Relaxed crystal structures

Ag3InHfO5 (P4mm), relaxed in r2SCAN:
{"group": "P4mm", "cell": {"a": 3.803, "c": 10.019}, "sites": [["Ag", "1a", 0, 0, 0], ["Ag", "2c", 0.5, 0, 0.2067], ["In", "1a", 0, 0, 0.5427], ["Hf", "1b", 0.5, 0.5, 0.77], ["O", "1a", 0, 0, 0.3375], ["O", "2c", 0.5, 0, 0.6328], ["O", "2c", 0.5, 0, 0.8752]]}

Ag3InHfO5 (C2/m), relaxed in r2SCAN:
{"group": "C2/m", "cell": {"a": 5.73, "b": 16.457, "c": 6.638, "beta": 107.36}, "sites": [["Ag", "2a", 0, 0, 0], ["In", "4g", 0, 0.2011, 0], ["Hf", "4g", 0, 0.4018, 0], ["Ag", "2d", 0.5, 0, 0.5], ["Ag", "4h", 0.5, 0.1992, 0.5], ["Ag", "4h", 0.5, 0.39, 0.5], ["O", "4i", 0.464, 0, 0.1832], ["O", "8j", 0.3921, 0.1957, 0.1685], ["O", "8j", 0.3641, 0.3866, 0.174]]}

Ag3InHfO5 (P-31m), relaxed in r2SCAN:
{"group": "P-31m", "cell": {"a": 5.7, "c": 31.907}, "sites": [["Ag", "1a", 0, 0, 0], ["Hf", "2c", "1/3", "2/3", 0], ["O", "6k", 0.3944, 0, 0.0357], ["Ag", "6k", 0.3908, 0, 0.1009], ["O", "6k", 0.4026, 0, 0.1663], ["Ag", "2e", 0, 0, 0.1616], ["Hf", "4h", "1/3", "2/3", 0.2047], ["O", "6k", 0.6078, 0, 0.2378], ["Ag", "6k", 0.6528, 0, 0.3023], ["O", "6k", 0.6676, 0, 0.3675], ["In", "6k", 0.3334, 0, 0.4011], ["O", "2e", 0, 0, 0.4347], ["O", "4h", "1/3", "2/3", 0.4347], ["Ag", "1b", 0, 0, 0.5], ["Ag", "2d", "1/3", "2/3", 0.5]]}

Ag3InHfO5 (P21/m), relaxed in r2SCAN:
{"group": "P2_1/m", "cell": {"a": 5.637, "b": 6.431, "c": 9.809, "beta": 94.65}, "sites": [["In", "2a", 0, 0, 0], ["Hf", "2e", 0.5036, 0.25, 0.0081], ["O", "2e", 0.8408, 0.25, 0.1147], ["O", "2e", 0.1604, 0.25, 0.894], ["O", "4f", 0.3567, -0.0031, 0.1023], ["O", "2e", 0.2634, 0.25, 0.4824], ["Ag", "2d", 0.5, 0, 0.5], ["Ag", "2e", 0.01, 0.25, 0.3161], ["Ag", "2e", 0.1805, 0.25, 0.6831]]}

Ag3InHfO5 (Cm), relaxed in r2SCAN:
{"group": "Cm", "cell": {"a": 14.053, "b": 3.225, "c": 8.088, "beta": 131.36}, "sites": [["Hf", "2a", 0.564, 0, 0.933], ["In", "2a", 0.9133, 0, 0.0753], ["O", "2a", 0.1061, 0, 0.1486], ["O", "2a", 0.3822, 0, 0.8612], ["O", "2a", 0.4765, 0, 0.296], ["O", "2a", -0.0075, 0, 0.7244], ["O", "2a", 0.7292, 0, -0.0047], ["Ag", "2a", 0.2399, 0, 0.5048], ["Ag", "2a", 0.6279, 0, 0.6381], ["Ag", "2a", 0.8544, 0, 0.3697]]}

Ag3InHfO5 (P31m), relaxed in r2SCAN:
{"group": "P31m", "cell": {"a": 5.7, "c": 31.931}, "sites": [["Ag", "1a", 0, 0, 0.04], ["Hf", "2b", "1/3", "2/3", -0.0119], ["O", "3c", 0.4024, 0, 0.0267], ["O", "3c", 0.6018, 0, -0.0453], ["Ag", "3c", 0.4178, 0, 0.092], ["Ag", "3c", 0.6103, 0, -0.1104], ["O", "3c", 0.4024, 0, 0.1572], ["O", "3c", 0.5977, 0, -0.1757], ["Ag", "1a", 0, 0, 0.1444], ["Ag", "1a", 0, 0, -0.1711], ["Hf", "2b", "1/3", "2/3", 0.1959], ["Hf", "2b", "1/3", "2/3", -0.214], ["O", "3c", 0.6065, 0, 0.2289], ["O", "3c", 0.3924, 0, -0.2472], ["Ag", "3c", 0.652, 0, 0.2933], ["Ag", "3c", 0.3474, 0, -0.3116], ["O", "3c", 0.6676, 0, 0.3585], ["O", "3c", 0.3324, 0, -0.3768], ["In", "3c", 0.3334, 0, 0.3921], ["In", "3c", 0.6666, 0, -0.4103], ["O", "1a", 0, 0, 0.4256], ["O", "1a", 0, 0, -0.4439], ["O", "2b", "1/3", "2/3", 0.4256], ["O", "2b", "1/3", "2/3", -0.4439], ["Ag", "1a", 0, 0, 0.4909], ["Ag", "2b", "1/3", "2/3", 0.4909]]}

Ag3InHfO5 (P31m), relaxed in r2SCAN:
{"group": "P31m", "cell": {"a": 5.698, "c": 31.827}, "sites": [["Hf", "2b", "1/3", "2/3", 0], ["O", "3c", 0.3981, 0, 0.0389], ["Ag", "1a", 0, 0, 0.0574], ["Ag", "3c", 0.4998, 0, 0.1025], ["Ag", "1a", 0, 0, 0.1484], ["O", "3c", 0.6018, 0, 0.1661], ["Hf", "2b", "1/3", "2/3", 0.2051], ["O", "3c", 0.3944, 0, 0.2381], ["Ag", "3c", 0.3484, 0, 0.3028], ["O", "3c", 0.3327, 0, 0.3682], ["In", "1a", 0, 0, 0.4018], ["In", "2b", "1/3", "2/3", 0.402], ["O", "3c", 0.6667, 0, 0.4355], ["Ag", "3c", 0.6668, 0, 0.5011], ["O", "3c", 0.6667, 0, 0.5665], ["In", "1a", 0, 0, 0.6003], ["In", "2b", "1/3", "2/3", 0.6002], ["O", "3c", 0.3326, 0, 0.6338], ["Ag", "3c", 0.3472, 0, 0.6993], ["O", "3c", 0.3921, 0, 0.7639], ["Hf", "2b", "1/3", "2/3", 0.7972], ["O", "3c", 0.5976, 0, 0.8357], ["Ag", "1a", 0, 0, 0.8402], ["Ag", "3c", 0.6101, 0, 0.9012], ["O", "3c", 0.6007, 0, 0.9665]]}

Ag3InHfO5 (P2/c), relaxed in r2SCAN:
{"group": "P2/c", "cell": {"a": 6.64, "b": 16.441, "c": 5.718, "beta": 107.13}, "sites": [["Hf", "2e", 0, 0.0503, 0.25], ["Ag", "2e", 0, 0.8512, 0.25], ["Hf", "2e", 0, 0.2485, 0.25], ["In", "2e", 0, 0.6488, 0.25], ["In", "2e", 0, 0.4495, 0.25], ["O", "4g", 0.1765, 0.0318, 0.6133], ["O", "4g", 0.1817, 0.151, 0.2115], ["O", "4g", 0.1734, 0.2623, 0.615], ["O", "4g", 0.1699, 0.3471, 0.1436], ["O", "4g", 0.1693, 0.4516, 0.64], ["Ag", "2f", 0.5, 0.9598, 0.25], ["Ag", "2f", 0.5, 0.1516, 0.25], ["Ag", "2f", 0.5, 0.7405, 0.25], ["Ag", "2f", 0.5, 0.3502, 0.25], ["Ag", "2f", 0.5, 0.549, 0.25]]}

Ag3InHfO5 (Cmc21), relaxed in r2SCAN:
{"group": "Cmc2_1", "cell": {"a": 16.478, "b": 5.709, "c": 12.733}, "sites": [["Ag", "4a", 0, 0.997, 0.095], ["In", "8b", 0.201, 0.0022, 0.0023], ["Hf", "8b", 0.4018, 0.0008, -0.0025], ["O", "4a", 0, 0.3996, 0.091], ["O", "8b", 0.1955, 0.3352, 0.0861], ["O", "8b", 0.382, 0.2968, 0.0925], ["O", "4a", 0, 0.6222, 0.9145], ["O", "8b", 0.1958, 0.669, 0.9168], ["O", "8b", 0.3875, 0.6955, 0.9175], ["Ag", "4a", 0, 0.3754, 0.2534], ["Ag", "8b", 0.1991, 0.331, 0.2512], ["Ag", "8b", 0.3858, 0.3141, 0.2559]]}

Ag3InHfO5 (P31m), relaxed in r2SCAN+rVV10:
{"group": "P31m", "cell": {"a": 5.659, "c": 31.701}, "sites": [["Hf", "2b", "1/3", "2/3", 0], ["O", "3c", 0.3975, 0, 0.039], ["Ag", "1a", 0, 0, 0.0575], ["Ag", "3c", 0.5001, 0, 0.1027], ["Ag", "1a", 0, 0, 0.1483], ["O", "3c", 0.6024, 0, 0.1664], ["Hf", "2b", "1/3", "2/3", 0.2055], ["O", "3c", 0.3868, 0, 0.2383], ["Ag", "3c", 0.3424, 0, 0.303], ["O", "3c", 0.3326, 0, 0.3684], ["In", "1a", 0, 0, 0.4025], ["In", "2b", "1/3", "2/3", 0.4025], ["O", "3c", 0.6675, 0, 0.4364], ["Ag", "3c", 0.6592, 0, 0.5019], ["O", "3c", 0.6171, 0, 0.5666], ["Hf", "2b", "1/3", "2/3", 0.5998], ["O", "3c", 0.4062, 0, 0.6384], ["Ag", "1a", 0, 0, 0.6378], ["Ag", "3c", 0.3686, 0, 0.7037], ["O", "3c", 0.3354, 0, 0.769], ["In", "1a", 0, 0, 0.802], ["In", "2b", "1/3", "2/3", 0.8036], ["O", "3c", 0.6698, 0, 0.837], ["Ag", "3c", 0.6606, 0, 0.9025], ["O", "3c", 0.6131, 0, 0.967]]}

Ag3InHfO5 (Cc), relaxed in r2SCAN:
{"group": "Cc", "cell": {"a": 12.851, "b": 16.442, "c": 5.705, "beta": 98.71}, "sites": [["Ag", "4a", 0, 0.0397, 0], ["Ag", "4a", 0.0012, 0.1504, 0.4528], ["Ag", "4a", 0.0065, 0.2607, 0.0066], ["Ag", "4a", 0.3375, 0.3484, 0.2648], ["Ag", "4a", 0.4945, 0.0459, 0.4757], ["Ag", "4a", 0.4957, 0.1504, 0.9935], ["In", "4a", 0.248, 0.0508, 0.7389], ["In", "4a", 0.2488, 0.1504, 0.2382], ["Hf", "4a", 0.2404, 0.4506, 0.7239], ["Hf", "4a", 0.2449, 0.253, 0.7375], ["O", "4a", 0.1557, 0.4684, -0.0024], ["O", "4a", 0.1579, 0.3482, 0.5875], ["O", "4a", 0.1635, 0.049, 0.043], ["O", "4a", 0.1638, 0.1539, 0.5445], ["O", "4a", 0.1669, 0.2422, 0.0218], ["O", "4a", 0.3306, 0.0487, 0.4345], ["O", "4a", 0.3317, 0.1528, 0.9312], ["O", "4a", 0.336, 0.4721, 0.4599], ["O", "4a", 0.3381, 0.3512, 0.8594], ["O", "4a", 0.342, 0.2323, 0.4769]]}
